Relaxed structures from a DFT study of these cases:
- bis(ethylcyclopentadienyl)ruthenium adsorbed on a full inhibitor layer of butanal (bound by butanal → C4H7O* + ½ H2; 5.9 per nm²) on bare Mo(110)
- the reaction Ru(EtCp)2 → C14H17Ru* + H* (by C-H scission; Ru(EtCp)2 = bis(ethylcyclopentadienyl)ruthenium) at a full inhibitor layer of butanal (bound by butanal → C4H7O* + ½ H2; 5.9 per nm²) on bare Mo(110)
- the reaction [C4H7O]* + Ru(EtCp)2 → EtCp* + [C4H7O]Ru(EtCp)* (Ru(EtCp)2 = bis(ethylcyclopentadienyl)ruthenium) at a full inhibitor layer of butanal (bound by butanal → C4H7O* + ½ H2; 5.9 per nm²) on bare Mo(110)
- the reaction Ru(EtCp)2 → Ru(EtCp)* + EtCp* (Ru(EtCp)2 = bis(ethylcyclopentadienyl)ruthenium) at a full inhibitor layer of butanal (bound by butanal → C4H7O* + ½ H2; 5.9 per nm²) on bare Mo(110)
- bis(ethylcyclopentadienyl)ruthenium adsorbed on a full inhibitor layer of butanal (bound by butanal → C4H7O* + ½ H2; 5.9 per nm²), less one molecule per cell, on bare Mo(110)
- the reaction Ru(EtCp)2 → C14H17Ru* + H* (by C-H scission; Ru(EtCp)2 = bis(ethylcyclopentadienyl)ruthenium) at a full inhibitor layer of butanal (bound by butanal → C4H7O* + ½ H2; 5.9 per nm²), less one molecule per cell, on bare Mo(110)
- the reaction [C4H7O]* + Ru(EtCp)2 → EtCp* + [C4H7O]Ru(EtCp)* (Ru(EtCp)2 = bis(ethylcyclopentadienyl)ruthenium) at a full inhibitor layer of butanal (bound by butanal → C4H7O* + ½ H2; 5.9 per nm²), less one molecule per cell, on bare Mo(110)
- the reaction Ru(EtCp)2 → Ru(EtCp)* + EtCp* (Ru(EtCp)2 = bis(ethylcyclopentadienyl)ruthenium) at a full inhibitor layer of butanal (bound by butanal → C4H7O* + ½ H2; 5.9 per nm²), less one molecule per cell, on bare Mo(110)

They can include metastable forms and reference structures, such as a clean host or a free molecule. Learned potentials proposed many of the starting structures, and made any amorphous part.

A slab (C46H74Mo88O8Ru), relaxed in r2SCAN+rVV10 with the first 44 atoms held:
217
Lattice="12.9631 0 0 -6.1003 11.8623 0 0 0 32.5" pbc="T T F"
Mo 6.482 0 6
Mo 9.15 0.539 6
Mo 11.819 1.078 6
Mo 1.525 1.618 6
Mo 4.194 2.157 6
Mo 6.863 2.696 6
Mo 9.532 3.235 6
Mo -0.762 3.774 6
Mo 1.906 4.314 6
Mo 4.575 4.853 6
Mo 7.244 5.392 6
Mo -3.05 5.931 6
Mo -0.381 6.47 6
Mo 2.288 7.01 6
Mo 4.957 7.549 6
Mo 7.625 8.088 6
Mo -2.669 8.627 6
Mo 0 9.166 6
Mo 2.669 9.706 6
Mo 5.338 10.245 6
Mo -4.957 10.784 6
Mo -2.288 11.323 6
Mo 0 0 8.223
Mo 2.669 0.539 8.223
Mo 5.338 1.078 8.223
Mo 8.007 1.618 8.223
Mo 10.676 2.157 8.223
Mo 0.381 2.696 8.223
Mo 3.05 3.235 8.223
Mo 5.719 3.774 8.223
Mo 8.388 4.314 8.223
Mo -1.906 4.853 8.223
Mo 0.763 5.392 8.223
Mo 3.431 5.931 8.223
Mo 6.1 6.47 8.223
Mo 8.769 7.01 8.223
Mo -1.525 7.549 8.223
Mo 1.144 8.088 8.223
Mo 3.813 8.627 8.223
Mo 6.482 9.166 8.223
Mo -3.813 9.706 8.223
Mo -1.144 10.245 8.223
Mo 1.525 10.784 8.223
Mo 4.194 11.323 8.223
Mo 1.504 1.581 10.422
Mo 4.173 2.163 10.429
Mo 9.542 3.248 10.389
Mo 2.293 7.023 10.42
Mo 7.64 8.104 10.437
Mo 0.002 9.181 10.423
Mo 5.318 10.242 10.442
Mo -4.972 10.756 10.406
Mo 9.126 0.527 10.489
Mo 11.809 1.065 10.455
Mo 6.861 2.691 10.501
Mo -0.751 3.779 10.483
Mo 1.895 4.298 10.452
Mo 4.6 4.848 10.483
Mo 7.246 5.404 10.498
Mo -3.047 5.929 10.479
Mo -0.37 6.461 10.488
Mo 4.969 7.546 10.469
Mo -2.652 8.625 10.47
Mo 2.672 9.725 10.462
Mo -2.31 11.309 10.467
Mo 0.366 11.856 10.463
Mo 2.652 0.522 12.544
Mo 10.625 2.14 12.544
Mo 3.43 5.894 12.547
Mo 12.897 0.077 12.583
Mo 7.954 1.736 12.582
Mo 2.952 3.136 12.551
Mo -1.524 7.621 12.627
Mo 1.145 8.024 12.636
Mo 3.822 8.588 12.618
Mo 6.551 9.092 12.591
Mo -1.163 10.194 12.64
Mo 5.227 1.061 12.695
Mo 0.407 2.662 12.717
Mo 5.571 3.819 12.719
Mo 8.445 4.271 12.716
Mo -1.898 4.785 12.719
Mo 0.801 5.438 12.669
Mo 6.303 6.509 12.675
Mo 8.922 6.941 12.653
Mo -3.857 9.697 12.749
Mo 1.544 10.722 12.681
Mo 4.215 11.374 12.786
H 10.025 3.692 13.767
O 7.057 0.502 13.975
O 3.814 4.309 14.053
O -0.187 4.318 14.176
O 3.805 7.18 14.173
O 10.499 0.973 14.337
O 6.127 5.195 14.293
O 2.985 10.596 14.376
C 2.595 7.799 14.459
H -0.445 10.506 14.549
C 11.668 0.274 14.575
C -0.069 1.1 14.579
C 7.418 4.822 14.635
C -2.437 6.839 14.647
C 1.407 6.97 14.621
C 7.592 9.422 14.604
C 5.878 0.731 14.688
H 6.683 2.874 14.698
C 7.646 3.397 14.727
H 1.726 5.905 14.681
H -1.708 6.015 14.744
H -1.818 7.782 14.704
C 6.816 8.177 14.685
O -3.999 9.373 14.694
C -1.091 11.454 14.665
H -0.424 2.12 14.785
H 7.502 7.328 14.755
H 7.156 10.264 15.138
H -4.415 11.81 15.121
H 2.711 8.603 15.179
H 5.443 11.373 15.348
C 3.869 4.323 15.426
H 7.864 5.461 15.39
C 1.076 0.763 15.528
H 5.977 1.379 15.55
H 1.728 1.642 15.536
H 3.786 2.28 15.547
C -0.031 4.192 15.54
H 4.971 8.807 15.542
C 2.78 11.073 15.631
H 8.232 0.078 15.693
H 9.09 2.054 15.668
H 10.966 3.713 15.775
H 3.958 5.322 15.838
H 5.315 7.117 15.761
C 5.77 8.105 15.781
H 0.408 8.421 15.848
H -2.69 10.561 15.823
C 8.511 2.953 15.891
H 0.997 4.309 15.879
H 8.753 7.218 15.887
C 0.667 7.357 15.891
C -1.94 11.344 15.918
C -3.227 6.773 15.989
H -0.271 6.817 15.965
H 3.623 0.419 16.072
C 3.85 3.195 16.13
H 9.237 3.745 16.078
H 9.596 5.715 16.212
C -1.063 3.848 16.306
H 3.939 9.694 16.729
C 3.286 10.558 16.756
C 0.681 0.418 16.962
H 6.941 11.372 17.012
H 6.981 1.943 17.075
C 1.534 7.072 17.116
H 2.483 7.612 17.068
H -0.634 10.064 17.099
C -1.047 11.075 17.132
C 7.699 2.761 17.168
H 1.769 6.006 17.168
C -2.649 7.42 17.223
C 6.294 8.372 17.185
H -0.209 11.775 17.18
H 6.661 9.394 17.304
H 0.093 1.219 17.41
H 7.14 3.666 17.423
H 7.114 7.702 17.451
H -3.972 9.203 17.457
H 1.57 0.258 17.579
C 3.993 3.07 17.611
H 4.848 2.411 17.814
C -1.083 3.557 17.769
C -3.158 8.609 17.842
H 11.498 2.535 17.897
H 5.013 4.95 17.943
H -0.972 6.088 17.851
H 5.493 8.223 17.918
H 8.448 0.148 17.994
H 3.13 2.526 18.017
H 8.35 2.51 18.008
H 1.036 3.148 18.006
C -1.572 6.958 18.046
H 1.039 7.36 18.044
C 2.987 11.13 18.105
H -1.614 11.166 18.059
H -1.842 4.195 18.243
H 3.288 5.011 18.292
C 4.178 4.382 18.359
C 0.243 3.716 18.498
H 0.56 4.759 18.53
H 1.352 9.808 18.646
H 3.92 11.479 18.569
H 6.943 5.848 18.72
C -2.392 8.883 19.014
C 2.32 10.121 19.043
C -1.393 7.869 19.132
H 8.937 4.104 19.194
H 2.938 9.226 19.155
Ru -3.353 6.968 19.285
H 4.386 4.204 19.415
H 0.164 3.362 19.527
C 7.688 5.935 19.496
C 8.744 5.008 19.746
H 6.765 8.727 19.741
H -2.528 9.719 19.683
H -0.643 7.799 19.906
H 2.163 10.549 20.036
H 4.987 7.024 20.2
C 7.764 6.986 20.468
C 6.805 8.123 20.649
C 9.486 5.476 20.871
C 5.397 7.641 21.003
H 4.721 8.484 21.158
H 10.341 4.99 21.316
C 8.878 6.689 21.316
H 7.187 8.775 21.439
H 5.406 7.037 21.912
H 9.195 7.288 22.157

A slab (C32H56Mo88O8), relaxed in r2SCAN+rVV10 with the first 44 atoms held:
184
Lattice="12.9631 0 0 -6.1003 11.8623 0 0 0 27.5" pbc="T T F"
Mo 6.482 0 6
Mo 9.15 0.539 6
Mo 11.819 1.078 6
Mo 1.525 1.618 6
Mo 4.194 2.157 6
Mo 6.863 2.696 6
Mo 9.532 3.235 6
Mo -0.762 3.774 6
Mo 1.906 4.314 6
Mo 4.575 4.853 6
Mo 7.244 5.392 6
Mo -3.05 5.931 6
Mo -0.381 6.47 6
Mo 2.288 7.01 6
Mo 4.957 7.549 6
Mo 7.625 8.088 6
Mo -2.669 8.627 6
Mo 0 9.166 6
Mo 2.669 9.706 6
Mo 5.338 10.245 6
Mo -4.957 10.784 6
Mo -2.288 11.323 6
Mo 0 0 8.223
Mo 2.669 0.539 8.223
Mo 5.338 1.078 8.223
Mo 8.007 1.618 8.223
Mo 10.676 2.157 8.223
Mo 0.381 2.696 8.223
Mo 3.05 3.235 8.223
Mo 5.719 3.774 8.223
Mo 8.388 4.314 8.223
Mo -1.906 4.853 8.223
Mo 0.763 5.392 8.223
Mo 3.431 5.931 8.223
Mo 6.1 6.47 8.223
Mo 8.769 7.01 8.223
Mo -1.525 7.549 8.223
Mo 1.144 8.088 8.223
Mo 3.813 8.627 8.223
Mo 6.482 9.166 8.223
Mo -3.813 9.706 8.223
Mo -1.144 10.245 8.223
Mo 1.525 10.784 8.223
Mo 4.194 11.323 8.223
Mo 11.816 1.077 10.45
Mo 1.522 1.613 10.426
Mo 4.178 2.182 10.417
Mo 9.51 3.213 10.425
Mo 9.911 5.901 10.438
Mo 2.309 7.032 10.443
Mo 7.638 8.092 10.45
Mo -2.648 8.621 10.443
Mo 0 9.177 10.391
Mo -4.951 10.765 10.393
Mo 6.493 0.016 10.47
Mo 9.155 0.544 10.496
Mo 6.856 2.714 10.482
Mo -0.768 3.769 10.486
Mo 1.908 4.326 10.486
Mo 4.6 4.867 10.486
Mo 7.237 5.406 10.487
Mo -0.382 6.457 10.463
Mo 4.952 7.554 10.482
Mo 2.695 9.728 10.476
Mo 5.324 10.224 10.473
Mo -2.302 11.319 10.455
Mo 2.669 0.578 12.533
Mo -1.528 7.553 12.542
Mo 1.495 10.795 12.522
Mo -0.007 0.085 12.554
Mo 10.646 2.118 12.556
Mo 3 3.187 12.588
Mo 5.632 3.788 12.615
Mo 8.881 7.052 12.551
Mo 1.166 8.044 12.557
Mo 6.66 9.073 12.602
Mo -1.121 10.233 12.595
Mo 5.324 1.028 12.673
Mo 0.417 2.697 12.715
Mo 8.492 4.24 12.735
Mo -1.92 4.76 12.661
Mo 0.769 5.464 12.666
Mo 3.437 5.984 12.684
Mo 6.215 6.56 12.689
Mo 7.805 1.665 12.828
Mo 3.785 8.565 12.841
Mo -3.756 9.756 12.762
Mo 4.328 11.303 12.762
O 6.674 4.982 14.031
O -0.33 4.346 14.146
O 3.994 4.366 14.062
O 7.865 0.11 14.301
O 10.63 0.896 14.321
O 3.948 10.033 14.426
H -0.169 10.464 14.429
C 11.856 0.291 14.545
O 3.445 7.257 14.471
C 7.321 7.842 14.525
C -0.639 11.506 14.524
C 6.586 0.581 14.594
C 0.066 1.158 14.566
C 1.019 7.048 14.584
H 8.293 7.273 14.613
C 2.208 7.881 14.604
C 7.738 9.282 14.557
C 7.891 4.672 14.701
O -3.867 9.514 14.712
H -0.325 2.17 14.768
C 7.993 3.231 14.844
H 1.325 6.006 14.81
H 6.971 2.865 14.96
H -0.431 8.526 15.165
H 7.128 9.929 15.194
H -4.323 11.838 15.185
H -1.018 6.88 15.258
H 2.217 8.716 15.297
H 5.709 11.358 15.285
C 4.04 4.416 15.434
H 6.585 1.232 15.469
C -0.103 4.243 15.497
H 8.168 5.386 15.467
C -0.14 7.511 15.458
C 1.177 0.814 15.555
H 1.855 1.675 15.591
H 4.339 2.391 15.637
H 6.01 6.482 15.638
H -2.343 10.734 15.566
H 9.95 2.921 15.708
H 0.922 3.963 15.733
C 6.443 7.481 15.726
H 5.603 8.174 15.712
C 3.784 10.375 15.718
C -1.569 11.483 15.733
H 4.004 0.573 15.821
H 3.928 5.424 15.819
H 3.613 11.44 15.846
H 8.845 1.606 15.928
C 8.906 2.695 15.929
H -2.034 4.734 16.067
C 4.229 3.329 16.175
C -1.048 4.433 16.413
H 3.951 8.508 16.71
C 3.829 9.583 16.8
C 0.19 7.503 16.948
C 0.684 0.474 16.964
H -0.291 10.225 16.953
C -0.832 11.171 17.035
H 7.074 11.352 17.001
H 8.027 6.903 17.113
C 7.191 7.608 17.052
H 0.988 8.214 17.167
H 7.604 8.611 17.176
H 5.999 0.081 17.289
H -0.057 1.202 17.307
C 8.525 3.22 17.315
H 0.529 6.516 17.263
H 8.74 4.287 17.427
H 7.455 3.085 17.5
H -0.68 7.777 17.55
H 1.514 0.464 17.675
C 4.312 3.303 17.666
H 0.933 3.024 17.876
C -0.85 4.268 17.886
H 6.526 7.408 17.897
H -1.533 11.084 17.87
H 5.174 2.689 17.954
H 1.267 4.741 18.043
H 5.31 5.198 17.972
H 9.069 2.689 18.1
H 3.442 2.763 18.065
H 3.554 5.297 18.101
H 3.703 11.254 18.107
H -1.528 3.48 18.238
C 3.755 10.162 18.179
C 0.572 3.949 18.326
C 4.421 4.671 18.325
H -1.196 5.18 18.388
H 1.632 9.946 18.579
H 4.689 9.936 18.71
C 2.585 9.645 19.016
H 2.597 8.553 19.072
H 0.621 3.834 19.41
H 4.489 4.575 19.41
H 2.629 10.033 20.036
